Relaxed structures from a DFT study of C on O's site in free-standing monolayer BiOCl

They can include metastable forms and reference structures, such as a clean host or a free molecule. Learned potentials proposed many of the starting structures, and made any amorphous part.

A slab (Bi50CCl50O49, charge -1, net moment 1 μB), relaxed in HSE06:
150
Lattice="19.2772 0 0 0 19.2772 0 0 0 21" pbc="T T F"
Cl 7.722 0.007 7.84
Cl 11.556 0.007 7.84
Cl -0.001 3.887 7.79
Cl 7.721 3.861 7.836
Cl 11.556 3.861 7.836
Cl 3.947 3.964 7.797
Cl 15.329 3.966 7.796
Cl 3.876 7.74 7.816
Cl 7.723 7.727 7.827
Cl 11.554 7.728 7.827
Cl 15.4 7.742 7.815
Cl 0 7.753 7.81
Cl 0 11.576 7.838
Cl 3.85 11.566 7.833
Cl 7.717 11.557 7.83
Cl 11.559 11.558 7.83
Cl 15.427 11.567 7.833
Cl 0 15.385 7.834
Cl 3.891 15.388 7.841
Cl 7.729 15.405 7.832
Cl 11.548 15.405 7.832
Cl 15.387 15.388 7.842
Cl 3.954 19.185 7.818
Cl 15.324 19.185 7.819
Cl -0.001 19.274 7.868
Bi 5.771 1.914 9.249
Bi 9.639 1.927 9.243
Bi 13.506 1.915 9.249
Bi 1.905 1.954 9.247
Bi 17.371 1.957 9.248
Bi 1.969 5.813 9.198
Bi 5.792 5.783 9.225
Bi 13.485 5.784 9.225
Bi 17.307 5.813 9.197
Bi 5.794 9.648 9.247
Bi 9.638 9.642 9.246
Bi 13.482 9.648 9.247
Bi 1.928 9.658 9.235
Bi 17.348 9.658 9.235
Bi 9.639 13.488 9.249
Bi 5.78 17.341 9.24
Bi 13.498 17.342 9.241
Bi 9.638 5.787 9.251
Bi 1.929 13.51 9.256
Bi 5.787 13.498 9.254
Bi 13.49 13.499 9.254
Bi 17.348 13.51 9.257
Bi 9.639 17.344 9.255
Bi 1.935 17.357 9.273
Bi 17.344 17.358 9.273
O -0.001 5.787 10.441
O 9.639 0.01 10.505
C 0 1.871 10.464
O 3.866 1.934 10.53
O 7.703 1.931 10.498
O 11.574 1.931 10.498
O 15.411 1.935 10.531
O 1.992 3.931 10.458
O 5.785 3.868 10.49
O 9.639 3.853 10.501
O 13.492 3.869 10.49
O 17.283 3.933 10.457
O 3.883 5.82 10.478
O 7.72 5.79 10.507
O 11.556 5.79 10.507
O 15.393 5.821 10.479
O 1.93 7.717 10.481
O 5.793 7.734 10.505
O 9.638 7.717 10.504
O 13.484 7.735 10.505
O 17.346 7.717 10.481
O 0 9.646 10.491
O 3.854 9.643 10.496
O 7.716 9.641 10.504
O 11.56 9.642 10.504
O 15.423 9.644 10.496
O 1.924 11.57 10.503
O 5.787 11.562 10.513
O 9.638 11.559 10.51
O 13.49 11.562 10.513
O 17.353 11.571 10.503
O 0 13.51 10.514
O 3.862 13.481 10.503
O 7.723 13.478 10.512
O 11.554 13.478 10.511
O 15.416 13.481 10.503
O 1.94 15.421 10.526
O 5.815 15.396 10.509
O 9.638 15.414 10.5
O 13.462 15.396 10.509
O 17.337 15.421 10.526
O 0 17.335 10.487
O 3.9 17.308 10.514
O 7.726 17.349 10.517
O 11.551 17.349 10.517
O 15.377 17.308 10.515
O 2.008 19.204 10.517
O 17.27 19.206 10.517
O 5.789 19.272 10.497
O 13.489 19.273 10.497
Bi 0 3.922 11.653
Bi 3.867 3.866 11.739
Bi 15.41 3.867 11.74
Bi 0 7.728 11.729
Bi 3.869 7.725 11.74
Bi 15.408 7.725 11.74
Bi 0.001 0.077 11.806
Bi 7.711 3.855 11.756
Bi 11.567 3.855 11.756
Bi 7.712 7.714 11.76
Bi 11.565 7.715 11.76
Bi 0 11.582 11.762
Bi 3.858 11.575 11.758
Bi 7.716 11.567 11.768
Bi 11.561 11.568 11.768
Bi 15.419 11.576 11.758
Bi 3.863 15.427 11.786
Bi 7.712 15.419 11.763
Bi 11.566 15.419 11.763
Bi 15.415 15.428 11.786
Bi 0 15.458 11.764
Bi 3.852 19.266 11.765
Bi 7.711 19.275 11.758
Bi 11.567 19.275 11.758
Bi 15.426 19.267 11.765
Cl 1.887 5.76 13.143
Cl 17.388 5.761 13.143
Cl 1.947 1.91 13.167
Cl 9.638 1.939 13.165
Cl 17.329 1.909 13.168
Cl 5.81 1.952 13.176
Cl 13.467 1.951 13.176
Cl 5.786 5.798 13.167
Cl 9.638 5.78 13.176
Cl 13.49 5.799 13.168
Cl 1.908 9.624 13.161
Cl 5.776 9.63 13.178
Cl 9.638 9.631 13.183
Cl 13.5 9.631 13.178
Cl 17.37 9.624 13.161
Cl 1.933 13.468 13.175
Cl 5.799 13.464 13.186
Cl 9.638 13.472 13.186
Cl 13.478 13.464 13.186
Cl 17.344 13.468 13.175
Cl 2.051 17.242 13.21
Cl 17.227 17.243 13.209
Cl 5.825 17.32 13.18
Cl 13.452 17.32 13.18
Cl 9.639 17.362 13.179

A slab (Bi50CCl50O49, charge -2), relaxed in r2SCAN+rVV10:
150
Lattice="19.2536 0 0 0 19.2536 0 0 0 21" pbc="T T F"
Cl 0.002 3.904 7.772
Cl 7.72 3.857 7.824
Cl 11.535 3.856 7.824
Cl 3.966 3.959 7.798
Cl 15.289 3.959 7.796
Cl 3.882 7.74 7.819
Cl 7.72 7.719 7.808
Cl 11.536 7.72 7.808
Cl 15.371 7.742 7.819
Cl 0 7.751 7.809
Cl 0.001 11.553 7.831
Cl 3.846 11.551 7.819
Cl 7.71 11.55 7.809
Cl 11.544 11.552 7.809
Cl 15.409 11.554 7.819
Cl 0.002 15.356 7.81
Cl 3.884 15.365 7.818
Cl 7.72 15.383 7.809
Cl 11.536 15.383 7.809
Cl 15.373 15.364 7.819
Cl 3.968 19.149 7.798
Cl 15.295 19.147 7.798
Cl 0.006 19.202 7.773
Cl 7.722 19.247 7.824
Cl 11.536 19.249 7.824
Bi 1.823 1.926 9.233
Bi 5.728 1.927 9.238
Bi 9.627 1.928 9.227
Bi 13.525 1.927 9.238
Bi 17.423 1.928 9.237
Bi 1.939 5.779 9.243
Bi 5.778 5.787 9.22
Bi 9.627 5.778 9.235
Bi 13.478 5.787 9.219
Bi 17.32 5.78 9.242
Bi 1.923 9.625 9.245
Bi 5.78 9.632 9.239
Bi 9.628 9.635 9.23
Bi 13.475 9.631 9.238
Bi 17.333 9.624 9.246
Bi 1.922 13.483 9.245
Bi 5.78 13.477 9.239
Bi 9.628 13.476 9.231
Bi 13.476 13.476 9.239
Bi 17.332 13.482 9.246
Bi 1.934 17.326 9.243
Bi 5.776 17.322 9.221
Bi 9.626 17.333 9.236
Bi 13.476 17.321 9.222
Bi 17.317 17.327 9.243
O 9.628 0.006 10.493
C -0.001 1.927 10.498
O 3.866 1.927 10.54
O 7.693 1.926 10.49
O 11.563 1.926 10.49
O 15.391 1.925 10.541
O 9.628 3.846 10.492
O 2.004 3.931 10.5
O 5.781 3.864 10.488
O 13.475 3.863 10.488
O 17.248 3.93 10.497
O -0.001 5.79 10.456
O 3.895 5.819 10.498
O 7.717 5.781 10.504
O 11.54 5.781 10.503
O 15.361 5.82 10.498
O 1.938 7.705 10.509
O 5.805 7.73 10.499
O 9.628 7.711 10.491
O 13.451 7.731 10.498
O 17.317 7.706 10.509
O 0.001 9.618 10.507
O 3.855 9.641 10.494
O 7.714 9.639 10.498
O 11.542 9.639 10.498
O 15.401 9.643 10.494
O 1.921 11.553 10.504
O 5.785 11.552 10.506
O 9.627 11.553 10.499
O 13.47 11.553 10.507
O 17.335 11.553 10.505
O 0.001 13.488 10.507
O 3.856 13.464 10.493
O 7.713 13.466 10.499
O 11.542 13.466 10.498
O 15.4 13.463 10.494
O 1.939 15.4 10.509
O 5.805 15.376 10.498
O 9.627 15.395 10.491
O 13.45 15.376 10.498
O 17.316 15.4 10.509
O 0.001 17.314 10.456
O 3.895 17.287 10.5
O 7.717 17.325 10.504
O 11.54 17.325 10.504
O 15.361 17.286 10.499
O 2.004 19.176 10.499
O 5.78 19.243 10.488
O 13.475 19.243 10.488
O 17.251 19.174 10.5
Bi 7.696 0.008 11.752
Bi 11.556 0.008 11.752
Bi -0.001 0.101 11.76
Bi 0.002 3.753 11.762
Bi 7.697 3.85 11.752
Bi 11.556 3.85 11.751
Bi 3.852 3.864 11.753
Bi 15.402 3.866 11.754
Bi 0.003 7.655 11.758
Bi 3.862 7.704 11.777
Bi 7.705 7.707 11.758
Bi 11.55 7.706 11.757
Bi 15.394 7.703 11.777
Bi 0 11.553 11.771
Bi 3.851 11.554 11.761
Bi 7.708 11.555 11.767
Bi 11.548 11.555 11.766
Bi 15.404 11.552 11.761
Bi 0 15.45 11.758
Bi 3.861 15.404 11.777
Bi 7.705 15.404 11.758
Bi 11.55 15.403 11.758
Bi 15.394 15.404 11.777
Bi 3.849 19.245 11.753
Bi 15.401 19.244 11.754
Cl 1.974 1.93 13.228
Cl 5.827 1.925 13.188
Cl 9.628 1.924 13.166
Cl 13.429 1.925 13.187
Cl 17.28 1.925 13.228
Cl 5.818 5.807 13.178
Cl 9.629 5.771 13.178
Cl 13.439 5.807 13.178
Cl 2.035 5.887 13.199
Cl 17.219 5.889 13.199
Cl 1.929 9.642 13.172
Cl 5.793 9.642 13.189
Cl 9.628 9.635 13.188
Cl 13.462 9.644 13.189
Cl 17.327 9.642 13.173
Cl 1.931 13.46 13.173
Cl 5.795 13.459 13.189
Cl 9.627 13.467 13.188
Cl 13.461 13.459 13.189
Cl 17.328 13.46 13.173
Cl 2.038 17.217 13.2
Cl 17.221 17.215 13.199
Cl 5.818 17.296 13.178
Cl 9.629 17.332 13.178
Cl 13.439 17.294 13.178

A slab (Bi50CCl50O49, charge -2), relaxed in HSE06:
150
Lattice="19.2772 0 0 0 19.2772 0 0 0 21" pbc="T T F"
Cl 7.727 3.861 7.818
Cl 11.548 3.86 7.818
Cl 19.275 3.881 7.771
Cl 3.977 3.973 7.79
Cl 15.296 3.972 7.789
Cl 3.887 7.749 7.813
Cl 7.728 7.729 7.802
Cl 11.548 7.73 7.803
Cl 15.386 7.751 7.814
Cl 19.275 7.759 7.801
Cl 0.001 11.565 7.826
Cl 3.846 11.564 7.813
Cl 7.719 11.565 7.804
Cl 11.557 11.565 7.804
Cl 15.432 11.566 7.814
Cl 0.001 15.371 7.803
Cl 3.89 15.381 7.814
Cl 7.729 15.401 7.803
Cl 11.55 15.401 7.802
Cl 15.389 15.381 7.814
Cl 0.004 19.248 7.771
Cl 3.979 19.159 7.789
Cl 15.299 19.159 7.789
Cl 7.729 19.271 7.818
Cl 11.549 19.271 7.818
Bi 1.818 1.928 9.24
Bi 9.639 1.928 9.235
Bi 17.454 1.931 9.243
Bi 5.782 5.792 9.226
Bi 9.639 5.785 9.245
Bi 13.497 5.791 9.226
Bi 5.786 9.641 9.25
Bi 9.639 9.646 9.24
Bi 13.492 9.64 9.25
Bi 9.638 13.49 9.24
Bi 13.491 13.493 9.25
Bi 5.779 17.343 9.226
Bi 13.495 17.343 9.226
Bi 9.637 17.35 9.245
Bi 5.737 1.928 9.25
Bi 13.539 1.929 9.251
Bi 1.94 5.787 9.255
Bi 17.342 5.787 9.255
Bi 1.925 9.638 9.255
Bi 17.352 9.637 9.255
Bi 1.924 13.496 9.255
Bi 5.785 13.493 9.25
Bi 17.351 13.496 9.255
Bi 1.936 17.347 9.255
Bi 17.338 17.348 9.256
O 9.639 0.008 10.494
C -0.001 1.929 10.501
O 3.878 1.929 10.546
O 7.7 1.928 10.491
O 11.577 1.928 10.49
O 15.4 1.928 10.547
O 9.639 3.848 10.494
O 2.007 3.935 10.501
O 5.786 3.87 10.489
O 13.491 3.869 10.489
O 17.269 3.935 10.499
O -0.001 5.803 10.453
O 3.899 5.827 10.5
O 7.728 5.787 10.506
O 11.55 5.786 10.506
O 15.378 5.827 10.5
O 1.941 7.713 10.511
O 5.812 7.74 10.501
O 9.639 7.72 10.491
O 13.465 7.741 10.5
O 17.335 7.713 10.511
O 0 9.627 10.51
O 3.858 9.654 10.495
O 7.723 9.651 10.5
O 11.554 9.651 10.5
O 15.419 9.656 10.495
O 1.92 11.566 10.506
O 5.791 11.566 10.511
O 9.638 11.566 10.501
O 13.486 11.567 10.511
O 17.358 11.566 10.506
O 0.001 13.505 10.511
O 3.858 13.477 10.495
O 7.723 13.481 10.501
O 11.554 13.481 10.5
O 15.419 13.477 10.495
O 1.942 15.419 10.512
O 5.812 15.392 10.5
O 9.639 15.413 10.49
O 13.465 15.392 10.5
O 17.336 15.419 10.512
O 0 17.328 10.454
O 3.899 17.306 10.5
O 7.728 17.346 10.506
O 11.55 17.346 10.506
O 15.378 17.305 10.5
O 2.008 19.199 10.499
O 17.27 19.197 10.501
O 5.786 19.263 10.489
O 13.491 19.263 10.489
Bi 7.707 0.004 11.746
Bi 11.568 0.004 11.746
Bi 3.859 3.867 11.744
Bi 7.709 3.854 11.746
Bi 11.569 3.854 11.746
Bi 15.42 3.869 11.745
Bi 0.003 7.668 11.75
Bi 3.856 19.269 11.744
Bi 15.419 19.27 11.746
Bi -0.002 0.109 11.76
Bi 0.003 3.752 11.759
Bi 3.864 7.711 11.774
Bi 7.713 7.714 11.751
Bi 11.565 7.714 11.75
Bi 15.415 7.71 11.774
Bi -0.001 11.568 11.766
Bi 3.857 11.568 11.756
Bi 7.717 11.568 11.761
Bi 11.561 11.567 11.761
Bi 15.42 11.567 11.756
Bi 3.862 15.424 11.774
Bi 7.712 15.421 11.751
Bi 11.564 15.421 11.751
Bi 15.413 15.425 11.774
Bi -0.001 15.467 11.751
Cl 1.958 1.927 13.229
Cl 5.836 1.928 13.198
Cl 9.639 1.928 13.173
Cl 13.443 1.927 13.198
Cl 17.319 1.923 13.229
Cl 5.823 5.817 13.187
Cl 9.639 5.774 13.188
Cl 13.454 5.816 13.187
Cl 2.044 5.905 13.211
Cl 17.23 5.902 13.21
Cl 9.638 9.648 13.197
Cl 1.932 9.654 13.183
Cl 5.8 9.655 13.199
Cl 13.477 9.657 13.198
Cl 17.345 9.654 13.182
Cl 1.934 13.475 13.183
Cl 5.801 13.475 13.198
Cl 9.638 13.484 13.197
Cl 13.476 13.476 13.198
Cl 17.346 13.476 13.183
Cl 2.046 17.228 13.212
Cl 17.233 17.227 13.211
Cl 5.825 17.315 13.187
Cl 13.455 17.315 13.187
Cl 9.639 17.358 13.187

A slab (Bi50CCl50O49, charge +2), relaxed in HSE06:
150
Lattice="19.2772 0 0 0 19.2772 0 0 0 21" pbc="T T F"
Cl 15.079 4.273 7.523
Cl 0.136 0.021 7.799
Cl 0.063 3.774 7.784
Cl 11.493 3.862 7.829
Cl 0.034 7.768 7.847
Cl 15.392 7.832 7.824
Cl 15.675 15.583 7.823
Cl 11.579 19.237 7.842
Cl 3.882 3.883 7.918
Cl 7.674 3.852 7.882
Cl 3.838 7.695 7.89
Cl 7.692 7.729 7.889
Cl 11.51 7.781 7.857
Cl 0.009 11.589 7.886
Cl 3.863 11.58 7.905
Cl 7.711 11.597 7.894
Cl 11.577 11.633 7.884
Cl 15.44 11.615 7.865
Cl 7.713 15.427 7.905
Cl 11.623 15.469 7.88
Cl 19.275 15.48 7.938
Cl 7.681 19.238 7.901
Cl 15.607 19.196 7.857
Cl 3.835 15.433 7.96
Cl 3.872 19.198 7.985
Bi 17.047 2.297 8.582
Bi 9.562 1.955 9.227
Bi 13.372 1.967 9.151
Bi 1.965 5.764 9.241
Bi 9.606 5.806 9.244
Bi 13.471 5.812 9.161
Bi 17.319 5.919 9.163
Bi 1.942 9.619 9.244
Bi 13.466 9.655 9.245
Bi 17.321 9.667 9.222
Bi 17.34 17.13 9.217
Bi 9.609 17.346 9.24
Bi 13.456 17.36 9.24
Bi 1.721 1.796 9.314
Bi 5.716 1.918 9.271
Bi 5.767 5.75 9.252
Bi 5.802 9.634 9.269
Bi 9.633 9.636 9.261
Bi 17.375 13.404 9.27
Bi 1.985 13.459 9.306
Bi 5.807 13.478 9.281
Bi 9.627 13.487 9.264
Bi 13.475 13.467 9.282
Bi 5.761 17.337 9.293
Bi 1.938 17.317 9.438
C 18.634 1.34 9.932
O 17.307 3.896 10.226
O 15.457 1.94 10.253
O 11.56 1.928 10.445
O 13.469 3.86 10.376
O 15.41 5.85 10.384
O 9.629 0.005 10.502
O 13.493 0.033 10.466
O 7.693 1.924 10.521
O 1.851 3.826 10.53
O 9.625 3.848 10.495
O 5.766 3.856 10.533
O 3.818 5.765 10.522
O 7.708 5.779 10.524
O 11.516 5.796 10.506
O 19.243 5.824 10.482
O 1.924 7.706 10.511
O 5.771 7.703 10.536
O 9.624 7.726 10.512
O 17.342 7.743 10.467
O 13.463 7.766 10.507
O 3.868 9.618 10.536
O 7.708 9.64 10.536
O 0.005 9.651 10.499
O 11.546 9.664 10.523
O 15.407 9.655 10.495
O 1.952 11.548 10.548
O 5.8 11.557 10.541
O 9.646 11.591 10.534
O 13.484 11.591 10.517
O 17.344 11.553 10.529
O 0.009 13.449 10.546
O 7.725 13.497 10.539
O 11.592 13.525 10.524
O 15.43 13.503 10.522
O 9.662 15.43 10.531
O 17.383 15.376 10.53
O 13.544 15.471 10.509
O 7.727 17.342 10.542
O 11.585 17.371 10.493
O 15.528 17.4 10.496
O 3.892 1.896 10.602
O 3.883 13.465 10.564
O 1.95 15.357 10.623
O 5.796 15.4 10.572
O 3.861 17.329 10.635
O 5.787 19.259 10.566
O 18.203 0.476 10.692
O 1.897 19.247 10.745
O 0.085 17.287 10.798
Bi 15.506 3.795 11.573
Bi 11.51 0.028 11.739
Bi 15.282 0.082 11.736
Bi 11.563 3.912 11.709
Bi 15.358 7.718 11.722
Bi 19.262 7.778 11.742
Bi 7.736 0 11.791
Bi 3.837 3.802 11.772
Bi 7.702 3.858 11.782
Bi 19.265 4.074 11.803
Bi 3.88 7.716 11.763
Bi 7.704 7.7 11.791
Bi 11.553 7.714 11.778
Bi 0.026 11.52 11.81
Bi 3.874 11.533 11.813
Bi 7.717 11.56 11.798
Bi 11.551 11.557 11.797
Bi 15.416 11.564 11.794
Bi 3.928 15.361 11.847
Bi 7.73 15.427 11.807
Bi 11.551 15.422 11.764
Bi 15.417 15.412 11.775
Bi 3.963 0.034 11.854
Bi 0.021 15.269 11.856
Bi 0.307 18.865 12.34
Cl 9.68 1.916 13.135
Cl 13.626 1.871 13.06
Cl 17.25 2.058 13.095
Cl 17.367 5.707 13.076
Cl 9.658 5.757 13.148
Cl 13.497 5.779 13.066
Cl 17.345 9.628 13.141
Cl 13.668 17.546 13.128
Cl 5.795 1.941 13.209
Cl 1.866 1.978 13.178
Cl 1.69 5.65 13.198
Cl 5.774 5.773 13.155
Cl 1.901 9.609 13.172
Cl 5.781 9.607 13.174
Cl 13.498 9.648 13.152
Cl 9.654 9.656 13.165
Cl 1.937 13.404 13.219
Cl 5.815 13.47 13.2
Cl 9.7 13.537 13.165
Cl 17.313 13.455 13.181
Cl 13.537 13.557 13.153
Cl 5.844 17.33 13.209
Cl 9.702 17.38 13.158
Cl 17.385 17.384 13.228
Cl 2.03 17.168 13.477

A slab (Bi50CCl50O49, charge +1, net moment 1 μB), relaxed in HSE06:
150
Lattice="19.2772 0 0 0 19.2772 0 0 0 21" pbc="T T F"
Cl 15.137 4.161 7.571
Cl 0.001 3.829 7.719
Cl 7.671 3.823 7.824
Cl 11.504 3.842 7.786
Cl 3.861 7.701 7.827
Cl 7.693 7.713 7.82
Cl 0.018 7.779 7.77
Cl 11.498 7.772 7.796
Cl 15.342 7.828 7.767
Cl 0 11.584 7.844
Cl 3.859 11.577 7.846
Cl 7.719 11.602 7.836
Cl 11.571 11.645 7.836
Cl 15.432 11.63 7.829
Cl 11.632 15.476 7.847
Cl 15.655 15.576 7.832
Cl 0.126 19.145 7.793
Cl 11.603 19.242 7.819
Cl 3.88 3.815 7.85
Cl 3.832 15.422 7.909
Cl 7.718 15.431 7.851
Cl 19.261 15.469 7.911
Cl 3.832 19.184 7.932
Cl 7.687 19.238 7.851
Cl 15.543 19.169 7.869
Bi 17.196 2.281 8.703
Bi 13.43 1.966 9.142
Bi 13.457 5.829 9.121
Bi 17.31 5.941 9.117
Bi 5.706 1.926 9.223
Bi 9.581 1.94 9.185
Bi 1.897 5.737 9.206
Bi 5.748 5.752 9.196
Bi 9.598 5.8 9.191
Bi 1.924 9.603 9.211
Bi 5.775 9.611 9.221
Bi 9.624 9.641 9.213
Bi 13.47 9.659 9.21
Bi 17.335 9.669 9.208
Bi 5.801 13.465 9.238
Bi 9.633 13.489 9.223
Bi 17.383 17.167 9.221
Bi 9.632 17.341 9.209
Bi 13.514 17.38 9.229
Bi 1.762 1.759 9.309
Bi 1.974 13.442 9.278
Bi 17.367 13.418 9.259
Bi 13.486 13.482 9.258
Bi 5.771 17.319 9.255
Bi 1.926 17.309 9.379
C 18.749 1.673 10.239
O 17.234 3.977 10.217
O 15.465 1.935 10.312
O 11.567 1.926 10.417
O 1.862 3.806 10.448
O 9.619 3.841 10.447
O 13.468 3.868 10.359
O 19.229 5.81 10.374
O 15.361 5.877 10.36
O 17.316 7.74 10.435
O 9.633 0.003 10.467
O 13.506 0.037 10.474
O 3.846 1.872 10.54
O 7.692 1.917 10.47
O 5.748 3.838 10.476
O 3.821 5.751 10.46
O 7.696 5.764 10.462
O 11.514 5.788 10.452
O 1.924 7.686 10.454
O 5.776 7.689 10.468
O 9.617 7.715 10.452
O 13.433 7.768 10.453
O -0.001 9.623 10.463
O 3.862 9.615 10.479
O 7.708 9.633 10.483
O 11.53 9.668 10.48
O 15.393 9.665 10.457
O 1.943 11.531 10.509
O 5.801 11.549 10.491
O 17.343 11.543 10.506
O 9.642 11.593 10.482
O 13.476 11.595 10.487
O 0.008 13.434 10.525
O 3.88 13.446 10.514
O 7.725 13.495 10.492
O 11.591 13.534 10.49
O 15.433 13.5 10.507
O 5.801 15.394 10.518
O 9.663 15.434 10.493
O 17.384 15.376 10.518
O 13.556 15.473 10.496
O 7.725 17.341 10.496
O 11.588 17.376 10.472
O 15.542 17.425 10.504
O 5.779 19.25 10.524
O 1.948 15.339 10.591
O 3.872 17.317 10.592
O 1.91 19.218 10.705
O 18.315 0.569 10.775
O 0.065 17.271 10.756
Bi 19.155 3.711 11.648
Bi 15.434 3.883 11.58
Bi 7.732 -0.001 11.742
Bi 11.514 0.022 11.711
Bi 15.293 0.128 11.739
Bi 3.787 3.836 11.714
Bi 7.681 3.847 11.721
Bi 11.535 3.899 11.664
Bi 19.264 7.628 11.704
Bi 3.833 7.671 11.732
Bi 7.685 7.694 11.724
Bi 11.542 7.719 11.718
Bi 15.368 7.718 11.701
Bi 7.71 11.551 11.747
Bi 11.56 15.431 11.731
Bi 3.97 -0.001 11.804
Bi 0.019 11.462 11.776
Bi 3.872 11.508 11.762
Bi 11.547 11.559 11.754
Bi 15.409 11.557 11.766
Bi 0.033 15.238 11.835
Bi 3.914 15.353 11.806
Bi 7.727 15.416 11.758
Bi 15.428 15.428 11.759
Bi 0.293 18.846 12.288
Cl 17.271 5.808 13.017
Cl 9.661 1.926 13.106
Cl 13.61 1.883 13.073
Cl 1.775 2.023 13.137
Cl 9.638 5.745 13.101
Cl 1.896 5.799 13.076
Cl 5.762 5.762 13.104
Cl 13.475 5.785 13.052
Cl 1.926 9.595 13.125
Cl 5.798 9.605 13.13
Cl 9.639 9.65 13.125
Cl 17.326 9.626 13.111
Cl 13.46 9.661 13.125
Cl 9.686 13.536 13.133
Cl 13.525 13.552 13.136
Cl 9.689 17.382 13.134
Cl 13.643 17.535 13.119
Cl 5.789 1.925 13.159
Cl 17.243 2.168 13.177
Cl 1.95 13.389 13.19
Cl 17.32 13.448 13.166
Cl 5.829 13.46 13.162
Cl 5.846 17.328 13.176
Cl 17.386 17.384 13.227
Cl 2.103 17.094 13.429

A slab (Bi50CCl50O49, charge +1, net moment 1 μB), relaxed in HSE06:
150
Lattice="19.2772 0 0 0 19.2772 0 0 0 21" pbc="T T F"
Cl 4.033 4.12 7.704
Cl 7.727 0.004 7.833
Cl 11.569 0.018 7.843
Cl 0.003 3.748 7.846
Cl 15.568 3.685 7.819
Cl 7.751 3.898 7.827
Cl 11.598 3.856 7.839
Cl 7.746 7.749 7.845
Cl 3.849 7.776 7.837
Cl 11.565 15.423 7.846
Cl 19.234 19.086 7.798
Cl 3.904 19.192 7.818
Cl 15.488 0.067 7.855
Cl 11.622 7.683 7.854
Cl 15.473 7.658 7.864
Cl 19.249 7.725 7.856
Cl 11.585 11.542 7.851
Cl 15.421 11.546 7.859
Cl 3.829 11.579 7.862
Cl 7.724 11.567 7.857
Cl 19.267 11.572 7.873
Cl 3.818 15.426 7.868
Cl 7.716 15.413 7.851
Cl 15.408 15.419 7.886
Cl 19.242 15.432 7.897
Bi 2.012 2.185 8.943
Bi 5.811 1.929 9.195
Bi 9.618 1.941 9.217
Bi 13.4 1.909 9.237
Bi 17.143 1.89 9.178
Bi 5.795 5.798 9.2
Bi 9.633 5.796 9.234
Bi 1.993 5.897 9.207
Bi 9.636 9.643 9.241
Bi 1.945 9.691 9.241
Bi 5.8 9.666 9.248
Bi 13.486 9.65 9.236
Bi 17.347 9.653 9.236
Bi 9.628 13.486 9.235
Bi 13.485 13.485 9.239
Bi 1.876 17.297 9.236
Bi 9.608 17.338 9.223
Bi 5.734 17.361 9.221
Bi 13.469 5.795 9.255
Bi 17.368 5.802 9.264
Bi 1.928 13.488 9.271
Bi 5.775 13.51 9.259
Bi 17.325 13.502 9.273
Bi 13.459 17.296 9.258
Bi 17.391 17.356 9.311
O 3.879 1.962 10.411
O 1.938 3.908 10.372
O 5.802 3.882 10.442
O 5.793 0.02 10.464
O 9.627 0.008 10.48
O 13.462 0 10.503
C 1.01 0.914 10.498
O 7.704 1.942 10.465
O 11.545 1.934 10.495
O 15.389 1.915 10.473
O 13.498 3.846 10.5
O 17.447 3.756 10.5
O 9.639 3.867 10.484
O 15.476 5.729 10.501
O 0.011 5.816 10.526
O 3.863 5.84 10.45
O 7.736 5.808 10.498
O 11.583 5.786 10.491
O 1.928 7.743 10.499
O 9.653 7.718 10.506
O 13.525 7.68 10.501
O 17.358 7.708 10.501
O 5.794 7.757 10.513
O 7.726 9.649 10.501
O 11.586 9.619 10.502
O 15.419 9.623 10.512
O 3.858 9.66 10.505
O 19.271 9.66 10.508
O 1.92 11.578 10.524
O 5.789 11.577 10.516
O 9.645 11.56 10.502
O 13.486 11.552 10.498
O 17.338 11.566 10.519
O 3.849 13.494 10.512
O 7.714 13.49 10.502
O 11.556 13.48 10.503
O 15.397 13.47 10.506
O 19.264 13.5 10.537
O 1.908 15.412 10.539
O 5.784 15.42 10.503
O 9.628 15.417 10.489
O 13.449 15.412 10.491
O 11.545 17.347 10.498
O 3.85 17.353 10.501
O 7.712 17.356 10.494
O 1.983 19.219 10.504
O 17.323 15.403 10.561
O 15.366 17.342 10.552
O 19.243 17.326 10.592
O 17.298 19.268 10.626
Bi 3.852 3.818 11.69
Bi 15.407 3.837 11.736
Bi 7.706 3.881 11.73
Bi 3.908 7.748 11.745
Bi 15.411 7.737 11.747
Bi 7.697 15.43 11.746
Bi 7.718 19.275 11.733
Bi 3.909 0.059 11.765
Bi 11.555 3.859 11.766
Bi 0.039 4.062 11.819
Bi 7.72 7.72 11.765
Bi 11.556 7.719 11.767
Bi 0.019 7.806 11.765
Bi 3.866 11.599 11.782
Bi 7.718 11.578 11.77
Bi 11.563 11.569 11.763
Bi 15.41 11.573 11.77
Bi 19.264 11.589 11.786
Bi -0.001 15.401 11.808
Bi 11.54 15.404 11.756
Bi 15.408 15.411 11.802
Bi 3.844 15.473 11.784
Bi 15.309 19.215 11.792
Bi 11.516 19.261 11.762
Bi 19.022 19.195 12.06
Cl 9.631 1.939 13.129
Cl 5.767 1.963 13.105
Cl 13.479 1.955 13.146
Cl 1.859 5.714 13.146
Cl 13.547 5.731 13.138
Cl 5.784 5.794 13.116
Cl 9.659 5.781 13.145
Cl 13.522 9.582 13.149
Cl 9.638 13.483 13.148
Cl 5.778 17.387 13.136
Cl 9.623 17.377 13.142
Cl 17.455 1.922 13.155
Cl 2.114 1.969 13.195
Cl 17.519 5.632 13.181
Cl 1.908 9.632 13.16
Cl 5.781 9.639 13.158
Cl 9.664 9.618 13.153
Cl 17.349 9.604 13.163
Cl 1.924 13.474 13.171
Cl 5.793 13.484 13.153
Cl 13.455 13.458 13.158
Cl 17.307 13.451 13.176
Cl 2.005 17.292 13.188
Cl 13.429 17.358 13.166
Cl 17.093 17.172 13.296
